Relaxed surfaces of NbVO5 (Pnma)

Miller indices refer to the conventional cell with roughly a = 7.8 Å, b = 6.7 Å, c = 7.7 Å. A slab's termination, or an adsorbate's site, needn't be the most stable one. Unless it was free, the lattice is the bulk crystal's, which may come from another functional.

A (011) slab (12 Nb, 60 O and 12 V atoms), relaxed in r2SCAN+rVV10:
84
Lattice="7.6331 0 0 0 10.1228 0 0 0 32.204" pbc="T T F"
O 4.663 1.301 7.504
O 6.786 6.362 7.504
V 4.668 1.213 9.071
V 6.782 6.275 9.071
O 3.388 0.126 9.652
O 6.175 0.483 9.657
O 0.428 5.187 9.652
O 5.274 5.545 9.657
O 4.458 2.801 9.795
O 6.991 7.863 9.795
O 2.745 4.647 10.935
O 1.071 9.708 10.935
Nb 4.863 4.249 10.983
Nb 6.587 9.31 10.983
Nb 0.995 4.389 11.293
Nb 2.822 9.451 11.293
O 6.59 3.793 11.357
O 4.859 8.854 11.357
O 1.451 2.652 12.133
O 2.366 7.713 12.133
O 6.681 0.675 12.417
O 4.768 5.737 12.417
O 4.132 3.034 12.596
O 7.318 8.096 12.596
O 3.074 0.465 12.755
O 0.742 5.526 12.755
V 2.804 2.178 13.096
V 1.013 7.239 13.096
V 6.771 0.931 14.076
V 4.679 5.992 14.076
O 6.847 2.59 14.549
O 4.603 7.652 14.549
O 0.495 0.131 14.75
O 2.531 2.503 14.718
O 3.321 5.192 14.75
O 1.286 7.564 14.718
O 5.393 0.226 14.789
O 6.057 5.288 14.789
Nb 6.424 3.791 16.045
O 0.885 4.376 15.95
Nb 5.026 8.852 16.045
O 2.931 9.437 15.95
Nb 2.607 3.951 16.159
Nb 1.209 9.013 16.159
O 4.702 3.366 16.254
O 6.748 8.427 16.254
O 2.24 2.454 17.415
O 1.576 7.516 17.415
O 5.103 0.178 17.486
O 7.138 2.55 17.454
O 6.347 5.239 17.486
O 4.312 7.611 17.454
O 0.786 0.09 17.655
O 3.03 5.151 17.655
V 0.863 1.749 18.128
V 2.954 6.811 18.128
V 4.829 0.503 19.108
V 6.62 5.564 19.108
O 4.559 2.216 19.449
O 6.891 7.277 19.449
O 0.315 4.707 19.608
O 3.502 9.769 19.608
O 0.952 2.005 19.787
O 2.865 7.066 19.787
O 6.183 0.029 20.071
O 5.267 5.09 20.071
O 2.774 3.949 20.847
O 1.043 9.01 20.847
Nb 4.811 3.353 20.911
Nb 6.638 8.414 20.911
Nb 1.046 3.493 21.221
Nb 2.77 8.555 21.221
O 6.562 3.095 21.269
O 4.888 8.157 21.269
O 0.642 4.94 22.409
O 3.175 10.002 22.409
O 1.458 2.197 22.547
O 2.359 7.259 22.547
O 4.245 2.555 22.552
O 7.205 7.616 22.552
V 2.966 1.467 23.133
V 0.851 6.529 23.133
O 2.97 1.38 24.7
O 0.847 6.441 24.7
